Relaxed structures: P63/mcm Nb5N6(10-10) on Fm-3m Cu(110)

1 cell of Nb5N6(10-10) on 6 of Cu(110), with [1-210] along [1-10]; the film is strained by +3.1% and −2.9% in the plane and −0.1% along its normal. The learned potential PET-MAD placed the film on the substrate, for up to three pairs of terminations. DFT then relaxed up to 6 Å on each side of the interface, with the rest of the substrate held and the rest of the film rigid, and the same atoms of each slab alone.

The interface (60 Cu, 36 N and 30 Nb atoms), relaxed in r2SCAN+rVV10:
126
Lattice="5.0479 0 0 0 10.7081 0 0 0 38.4" pbc="T T F"
Cu 1.266 1.783 6.715
Cu 3.789 1.783 6.715
Cu 1.266 5.352 6.715
Cu 3.789 5.352 6.715
Cu 1.266 8.921 6.715
Cu 3.789 8.921 6.715
Cu 0.004 3.568 7.85
Cu 2.528 3.568 7.85
Cu 0.004 7.137 7.85
Cu 2.528 7.137 7.85
Cu 0.004 10.706 7.85
Cu 2.528 10.706 7.85
Cu 1.267 1.785 9.147
Cu 3.791 1.785 9.147
Cu 1.267 5.354 9.147
Cu 3.791 5.354 9.147
Cu 1.267 8.924 9.147
Cu 3.791 8.924 9.147
Cu 0.001 0 10.382
Cu 2.525 0 10.382
Cu 0.001 3.569 10.382
Cu 2.525 3.569 10.382
Cu 0.001 7.139 10.382
Cu 2.525 7.139 10.382
Cu 1.262 1.785 11.62
Cu 3.786 1.785 11.62
Cu 1.262 5.354 11.62
Cu 3.786 5.354 11.62
Cu 1.262 8.924 11.62
Cu 3.786 8.924 11.62
Cu 0 3.565 12.854
Cu 2.526 3.564 12.884
Cu 0.001 7.164 12.909
Cu 2.524 7.161 12.865
Cu 0.001 10.692 12.879
Cu 2.526 10.686 12.904
Cu 1.273 1.746 14.124
Cu 3.79 1.745 14.127
Cu 1.256 5.385 14.111
Cu 3.796 5.383 14.12
Cu 1.258 8.932 14.172
Cu 3.793 8.935 14.186
Cu 0.023 3.553 15.285
Cu 2.52 7.173 15.323
Cu 2.54 3.568 15.354
Cu 0.02 10.674 15.406
Cu 5.03 7.203 15.516
Cu 2.524 10.667 15.482
Cu 1.291 1.845 16.624
Cu 3.785 1.825 16.604
Cu 1.307 5.327 16.571
Cu 3.845 5.27 16.6
Cu 1.297 8.893 16.859
Cu 3.812 9.002 16.914
Cu 5.039 3.573 17.745
Cu 2.732 6.993 17.669
Cu 0.02 0.205 17.816
Cu 2.525 3.591 17.887
Cu 2.495 0.181 17.99
Cu 0.117 6.905 18.017
Nb 0.821 2.237 19.776
N 2.337 3.673 19.845
Nb 3.994 4.969 19.767
N 2.373 0.855 19.892
N 0.559 6.265 19.86
Nb 2.089 7.663 19.892
N 0.568 9.014 19.98
Nb 4.044 10.288 20.071
N 4.865 3.627 21.203
N 4.875 0.965 21.286
Nb 3.201 2.3 21.348
Nb 1.467 4.959 21.302
N 3.099 6.268 21.267
N 3.117 8.934 21.335
Nb 4.76 7.596 21.407
Nb 1.508 10.306 21.409
Nb 0.608 2.3 22.84
N 2.295 3.654 22.825
N 2.309 0.958 22.855
N 0.617 6.251 22.855
Nb 2.309 7.61 22.882
N 0.624 8.966 22.877
Nb 3.174 2.288 24.314
Nb 1.457 4.956 24.284
Nb 4.796 7.63 24.332
Nb 1.461 10.315 24.292
N 4.853 0.92 24.379
N 4.849 3.65 24.375
N 3.12 6.262 24.39
N 3.118 9.001 24.39
N 2.313 0.929 25.82
N 2.309 3.633 25.823
N 0.61 6.282 25.819
N 0.61 8.991 25.825
Nb 0.631 2.281 25.893
Nb 3.985 4.959 25.863
Nb 2.291 7.636 25.893
Nb 3.983 10.314 25.862
Nb 3.12 2.282 27.341
Nb 4.85 7.636 27.339
N 4.812 0.925 27.359
N 4.814 3.637 27.359
N 3.158 6.281 27.36
N 3.153 8.992 27.359
Nb 0.668 2.28 28.812
Nb 3.989 4.957 28.774
Nb 2.253 7.634 28.811
Nb 3.984 10.314 28.772
N 2.358 0.928 28.894
N 2.357 3.633 28.894
N 0.564 6.283 28.893
N 0.563 8.985 28.893
N 4.864 0.938 30.343
N 4.863 3.623 30.34
N 3.105 6.293 30.339
N 3.105 8.978 30.337
Nb 3.165 2.281 30.37
Nb 4.803 7.637 30.371
Nb 1.462 4.959 30.557
Nb 1.459 10.32 30.557
Nb 0.777 2.284 31.724
Nb 2.144 7.639 31.718
N 2.202 0.936 31.764
N 2.202 3.628 31.763
N 0.723 6.29 31.757
N 0.717 8.982 31.757

The strained slab of P63/mcm Nb5N6(10-10) alone (36 N and 30 Nb atoms), relaxed in r2SCAN+rVV10:
66
Lattice="5.0479 0 0 0 10.7081 0 0 0 25.6" pbc="T T F"
N 2.396 0.869 6.782
N 2.397 3.695 6.777
N 0.569 6.223 6.786
N 0.569 9.05 6.786
Nb 0.936 2.286 6.915
Nb 2.027 7.635 6.914
Nb 4.005 4.957 7.001
Nb 4.003 10.314 7.005
N 4.859 0.93 8.31
Nb 3.229 2.282 8.329
N 4.86 3.632 8.312
Nb 1.485 4.955 8.316
N 3.152 6.286 8.31
Nb 4.782 7.635 8.332
N 3.151 8.984 8.31
Nb 1.484 10.315 8.319
N 2.311 0.924 9.835
N 2.311 3.638 9.835
N 0.653 6.277 9.835
N 0.652 8.992 9.835
Nb 0.62 2.281 9.871
Nb 2.343 7.634 9.872
Nb 3.188 2.281 11.309
Nb 1.482 4.957 11.297
Nb 4.823 7.635 11.309
Nb 1.48 10.31 11.296
N 4.868 0.914 11.376
N 4.868 3.648 11.377
N 3.143 6.267 11.377
N 3.143 9.002 11.376
N 2.334 0.928 12.81
N 2.33 3.632 12.814
N 0.63 6.28 12.81
N 0.631 8.99 12.815
Nb 0.652 2.28 12.884
Nb 4.006 4.958 12.853
Nb 2.311 7.635 12.884
Nb 4.004 10.312 12.852
N 4.833 0.924 14.349
Nb 3.141 2.281 14.331
N 4.835 3.636 14.349
N 3.178 6.28 14.35
Nb 4.87 7.635 14.329
N 3.174 8.991 14.349
Nb 0.688 2.279 15.802
Nb 4.01 4.956 15.764
Nb 2.274 7.633 15.801
Nb 4.005 10.312 15.762
N 2.379 0.927 15.884
N 2.378 3.632 15.885
N 0.584 6.282 15.884
N 0.584 8.984 15.883
N 4.884 0.937 17.333
N 4.883 3.622 17.33
N 3.125 6.292 17.329
N 3.126 8.977 17.328
Nb 3.186 2.28 17.361
Nb 4.824 7.636 17.361
Nb 1.482 4.958 17.548
Nb 1.479 10.319 17.547
Nb 0.798 2.283 18.715
N 0.743 6.289 18.748
Nb 2.165 7.638 18.709
N 0.738 8.981 18.747
N 2.222 0.935 18.754
N 2.223 3.626 18.754

The interface (60 Cu, 36 N and 30 Nb atoms), relaxed in r2SCAN+rVV10:
126
Lattice="5.0479 0 0 0 10.7081 0 0 0 40.32" pbc="T T F"
Cu 1.266 1.783 7.291
Cu 3.789 1.783 7.291
Cu 1.266 5.352 7.291
Cu 3.789 5.352 7.291
Cu 1.266 8.921 7.291
Cu 3.789 8.921 7.291
Cu 0.004 3.568 8.426
Cu 2.528 3.568 8.426
Cu 0.004 7.137 8.426
Cu 2.528 7.137 8.426
Cu 0.004 10.706 8.426
Cu 2.528 10.706 8.426
Cu 1.267 1.785 9.723
Cu 3.791 1.785 9.723
Cu 1.267 5.354 9.723
Cu 3.791 5.354 9.723
Cu 1.267 8.924 9.723
Cu 3.791 8.924 9.723
Cu 0.001 0 10.958
Cu 2.525 0 10.958
Cu 0.001 3.569 10.958
Cu 2.525 3.569 10.958
Cu 0.001 7.139 10.958
Cu 2.525 7.139 10.958
Cu 1.262 1.785 12.197
Cu 3.786 1.785 12.197
Cu 1.262 5.354 12.197
Cu 3.786 5.354 12.197
Cu 1.262 8.924 12.197
Cu 3.786 8.924 12.197
Cu 2.52 0.001 13.448
Cu 0 0.001 13.455
Cu 2.519 3.571 13.476
Cu 5.043 3.575 13.455
Cu 2.519 7.138 13.476
Cu 5.043 7.134 13.454
Cu 1.257 1.777 14.701
Cu 3.775 1.782 14.708
Cu 1.26 5.354 14.723
Cu 3.77 5.354 14.734
Cu 1.257 8.933 14.701
Cu 3.775 8.928 14.708
Cu 2.525 0.002 15.934
Cu 5.04 3.521 15.936
Cu 5.04 7.189 15.935
Cu 5.018 0.002 15.965
Cu 2.517 3.527 16.024
Cu 2.517 7.182 16.022
Cu 1.266 1.633 17.233
Cu 1.251 5.355 17.174
Cu 1.266 9.077 17.23
Cu 3.739 1.681 17.303
Cu 3.829 5.356 17.253
Cu 3.739 9.029 17.301
Cu 0.045 3.317 18.312
Cu 0.045 7.396 18.311
Cu 2.595 3.633 18.52
Cu 2.595 7.079 18.519
Cu 2.442 -0.001 18.594
Cu 4.93 -0.001 18.754
N 1.144 3.978 19.793
N 1.144 6.739 19.793
Nb 4.595 5.358 19.853
Nb 3.569 0.005 21.12
N 2.064 1.388 21.216
Nb 0.59 2.711 21.236
Nb 2.088 5.36 21.172
Nb 0.588 8.011 21.232
N 2.063 9.333 21.213
N 3.785 3.988 21.282
N 3.785 6.731 21.281
N 4.582 1.326 22.588
N 4.583 9.394 22.59
Nb 1.187 0.006 22.711
Nb 3.011 2.671 22.696
N 1.253 4.005 22.693
N 1.252 6.716 22.692
Nb 3.012 8.049 22.694
Nb 4.593 5.361 22.78
Nb 3.785 0.006 24.194
N 2.113 1.366 24.196
N 3.718 3.999 24.227
Nb 2.024 5.361 24.215
N 3.718 6.723 24.227
N 2.114 9.355 24.196
Nb 1.212 0.007 25.669
N 4.58 1.359 25.737
Nb 2.906 2.685 25.7
N 1.235 4.006 25.743
Nb 4.601 5.361 25.669
N 1.23 6.715 25.738
Nb 2.906 8.037 25.703
N 4.579 9.363 25.745
Nb 3.736 0.007 27.243
N 2.056 1.362 27.175
Nb 0.381 2.685 27.212
N 3.759 4.009 27.17
Nb 2.077 5.36 27.243
N 3.755 6.713 27.173
Nb 0.383 8.038 27.212
N 2.055 9.361 27.169
Nb 1.261 0.007 28.675
N 4.612 1.351 28.684
N 1.192 4.001 28.71
Nb 4.559 5.362 28.694
N 1.196 6.719 28.709
N 4.615 9.374 28.684
Nb 3.753 0.006 30.148
N 2.035 1.359 30.232
Nb 0.316 2.723 30.163
Nb 2.106 5.363 30.215
Nb 0.319 8 30.161
N 2.037 9.355 30.235
N 3.782 4.061 30.319
N 3.78 6.665 30.306
Nb 2.725 2.577 31.631
Nb 2.733 8.143 31.638
Nb 1.203 0.005 31.731
N 4.557 1.36 31.676
N 1.231 3.952 31.685
Nb 4.825 5.37 31.659
N 1.233 6.773 31.685
N 4.557 9.36 31.674
Nb 3.583 0.007 33.062
N 2.215 1.395 33.114
N 2.214 9.327 33.114

The strained slab of P63/mcm Nb5N6(10-10) alone (36 N and 30 Nb atoms), relaxed in r2SCAN+rVV10:
66
Lattice="5.0479 0 0 0 10.7081 0 0 0 26.88" pbc="T T F"
N 1.099 4.003 6.756
Nb 4.699 5.369 6.831
N 1.099 6.734 6.756
Nb 2.111 5.368 8.127
Nb 3.512 0.012 8.243
N 2.042 1.404 8.195
Nb 0.596 2.804 8.194
N 3.796 3.988 8.223
N 3.796 6.748 8.224
Nb 0.598 7.935 8.194
N 2.04 9.338 8.189
N 4.566 1.339 9.607
N 4.566 9.4 9.606
Nb 1.16 0.015 9.701
Nb 2.998 2.663 9.692
N 1.258 4.027 9.662
Nb 4.594 5.368 9.738
N 1.258 6.707 9.662
Nb 2.996 8.075 9.686
Nb 3.776 0.014 11.21
N 2.094 1.378 11.179
N 3.718 4.012 11.198
Nb 2.026 5.369 11.196
N 3.716 6.727 11.198
N 2.095 9.357 11.179
Nb 1.207 0.015 12.655
N 4.575 1.367 12.723
Nb 2.901 2.693 12.685
N 1.23 4.014 12.729
Nb 4.596 5.369 12.654
N 1.225 6.723 12.723
Nb 2.901 8.045 12.689
N 4.574 9.371 12.73
Nb 3.731 0.015 14.228
N 2.051 1.37 14.16
Nb 0.376 2.692 14.197
N 3.754 4.016 14.155
Nb 2.072 5.368 14.228
N 3.75 6.72 14.159
Nb 0.378 8.046 14.198
N 2.05 9.369 14.155
Nb 1.256 0.015 15.661
N 4.607 1.359 15.669
N 1.187 4.009 15.696
Nb 4.553 5.369 15.679
N 1.191 6.727 15.695
N 4.61 9.382 15.67
Nb 3.748 0.014 17.133
Nb 0.311 2.73 17.149
Nb 0.314 8.007 17.146
N 2.03 1.367 17.218
Nb 2.101 5.371 17.2
N 2.031 9.363 17.22
N 3.777 4.069 17.305
N 3.775 6.673 17.291
Nb 2.72 2.585 18.616
Nb 4.82 5.378 18.644
Nb 2.728 8.15 18.623
Nb 1.198 0.013 18.716
N 4.552 1.368 18.662
N 1.226 3.96 18.671
N 1.228 6.781 18.671
N 4.552 9.367 18.66
Nb 3.578 0.015 20.047
N 2.21 1.403 20.099
N 2.209 9.335 20.099

The interface (60 Cu, 36 N and 30 Nb atoms), relaxed in r2SCAN+rVV10:
126
Lattice="5.0479 0 0 0 10.7081 0 0 0 38.4" pbc="T T F"
Cu 1.266 1.783 6.841
Cu 3.789 1.783 6.841
Cu 1.266 5.352 6.841
Cu 3.789 5.352 6.841
Cu 1.266 8.921 6.841
Cu 3.789 8.921 6.841
Cu 0.004 3.568 7.977
Cu 2.528 3.568 7.977
Cu 0.004 7.137 7.977
Cu 2.528 7.137 7.977
Cu 0.004 10.706 7.977
Cu 2.528 10.706 7.977
Cu 1.267 1.785 9.274
Cu 3.791 1.785 9.274
Cu 1.267 5.354 9.274
Cu 3.791 5.354 9.274
Cu 1.267 8.924 9.274
Cu 3.791 8.924 9.274
Cu 0.001 0 10.509
Cu 2.525 0 10.509
Cu 0.001 3.569 10.509
Cu 2.525 3.569 10.509
Cu 0.001 7.139 10.509
Cu 2.525 7.139 10.509
Cu 1.262 1.785 11.747
Cu 3.786 1.785 11.747
Cu 1.262 5.354 11.747
Cu 3.786 5.354 11.747
Cu 1.262 8.924 11.747
Cu 3.786 8.924 11.747
Cu 2.522 0 13.037
Cu 5.044 0 13.029
Cu 2.522 3.51 13.028
Cu 5.046 3.516 13.002
Cu 2.522 7.19 13.006
Cu 5.047 7.186 13.008
Cu 1.269 5.34 14.16
Cu 3.781 5.35 14.154
Cu 1.257 1.705 14.334
Cu 3.783 1.695 14.319
Cu 1.254 9.013 14.314
Cu 3.777 8.999 14.33
Cu 5.036 3.511 15.446
Cu 2.531 3.442 15.54
Cu 0.001 7.189 15.463
Cu 2.495 7.215 15.456
Cu 2.513 0.017 15.748
Cu 5.039 10.698 15.71
Cu 1.305 5.282 16.525
Cu 3.688 5.367 16.501
Cu 3.839 1.826 16.903
Cu 1.272 8.891 16.914
Cu 3.755 8.859 17.003
Cu 1.247 1.857 17.052
Cu 4.962 3.948 17.828
Cu 0.011 6.778 17.815
Cu 2.44 6.931 17.899
Cu 2.488 3.731 18.178
Cu 0.129 10.572 18.242
Cu 2.66 0.207 18.319
N 3.922 3.852 19.599
N 3.84 1.131 19.715
Nb 0.434 2.389 19.702
N 0.409 6.663 19.706
Nb 3.914 8.069 19.737
N 0.461 9.324 19.791
Nb 4.68 5.229 20.84
Nb 2.959 2.545 21.081
N 1.282 3.93 21.129
N 3.043 6.556 21.134
Nb 1.372 7.948 21.111
Nb 4.675 10.609 21.078
N 1.306 1.184 21.207
N 3.02 9.303 21.213
N 3.807 3.936 22.538
N 3.805 1.244 22.624
Nb 2.156 5.254 22.584
N 0.517 6.544 22.562
N 0.519 9.256 22.637
Nb 2.155 10.596 22.642
Nb 0.446 2.585 22.678
Nb 3.885 7.904 22.695
N 1.358 1.211 24.148
Nb 3.037 2.586 24.129
N 1.355 3.953 24.126
N 2.975 6.533 24.13
Nb 1.295 7.905 24.14
N 2.971 9.284 24.15
Nb 0.47 2.568 25.601
Nb 2.164 5.246 25.632
Nb 3.859 7.922 25.601
Nb 2.164 10.598 25.635
N 3.837 1.215 25.677
N 3.838 3.92 25.669
N 0.493 6.567 25.675
N 0.488 9.276 25.67
N 1.308 1.219 27.095
N 1.308 3.919 27.097
Nb 4.685 5.245 27.131
N 3.021 6.574 27.097
N 3.019 9.271 27.099
Nb 4.688 10.599 27.131
Nb 2.989 2.569 27.165
Nb 1.34 7.921 27.166
N 3.878 1.223 28.612
Nb 0.51 2.568 28.603
N 3.873 3.916 28.611
N 0.452 6.576 28.612
Nb 3.818 7.923 28.606
N 0.455 9.269 28.612
Nb 2.978 2.569 30.115
Nb 4.692 5.248 30.106
Nb 1.349 7.925 30.116
Nb 4.692 10.597 30.109
N 1.298 1.228 30.203
N 1.298 3.906 30.197
N 3.032 6.583 30.2
N 3.029 9.264 30.193
Nb 2.163 5.246 31.398
Nb 2.167 10.595 31.404
N 3.783 1.147 31.63
Nb 0.187 2.57 31.567
N 3.78 3.992 31.634
N 0.545 6.499 31.634
Nb 4.14 7.926 31.569
N 0.546 9.345 31.637

The strained slab of P63/mcm Nb5N6(10-10) alone (36 N and 30 Nb atoms), relaxed in r2SCAN+rVV10:
66
Lattice="5.0479 0 0 0 10.7081 0 0 0 25.6" pbc="T T F"
N 3.926 1.22 6.847
N 3.925 3.857 6.847
N 0.375 6.574 6.847
N 0.375 9.211 6.848
Nb 0.362 2.538 6.878
Nb 3.938 7.892 6.878
Nb 4.674 5.216 8.041
Nb 4.674 10.569 8.042
Nb 2.957 2.538 8.226
Nb 1.344 7.893 8.226
N 1.295 1.16 8.27
N 1.295 3.916 8.269
N 3.005 6.514 8.269
N 3.005 9.271 8.27
N 3.798 1.19 9.716
N 3.798 3.887 9.715
Nb 2.15 5.214 9.72
N 0.502 6.544 9.715
N 0.502 9.241 9.715
Nb 2.15 10.57 9.722
Nb 0.434 2.538 9.793
Nb 3.867 7.892 9.793
Nb 3.022 2.538 11.247
Nb 1.278 7.893 11.247
N 1.342 1.163 11.251
N 1.341 3.914 11.25
N 2.959 6.518 11.251
N 2.959 9.268 11.251
Nb 0.456 2.539 12.718
Nb 2.15 5.217 12.748
Nb 3.845 7.893 12.717
N 3.823 1.186 12.793
N 3.824 3.891 12.786
N 0.479 6.538 12.791
N 0.474 9.247 12.786
Nb 2.15 10.569 12.752
N 1.293 1.19 14.212
N 1.294 3.89 14.214
Nb 4.671 5.215 14.247
N 3.007 6.545 14.214
N 3.005 9.242 14.215
Nb 4.674 10.57 14.248
Nb 2.975 2.54 14.281
Nb 1.326 7.892 14.282
N 3.864 1.194 15.728
Nb 0.496 2.539 15.719
N 3.859 3.887 15.727
N 0.438 6.547 15.729
Nb 3.804 7.894 15.722
N 0.441 9.24 15.728
Nb 2.963 2.54 17.231
Nb 4.678 5.219 17.223
Nb 1.335 7.896 17.232
Nb 4.678 10.568 17.225
N 1.284 1.199 17.32
N 1.284 3.877 17.313
N 3.018 6.554 17.316
N 3.015 9.235 17.309
Nb 2.149 5.217 18.514
Nb 2.152 10.566 18.521
N 3.769 1.118 18.746
Nb 0.173 2.541 18.683
N 3.766 3.963 18.75
Nb 4.126 7.897 18.685
N 0.531 6.47 18.75
N 0.532 9.316 18.754
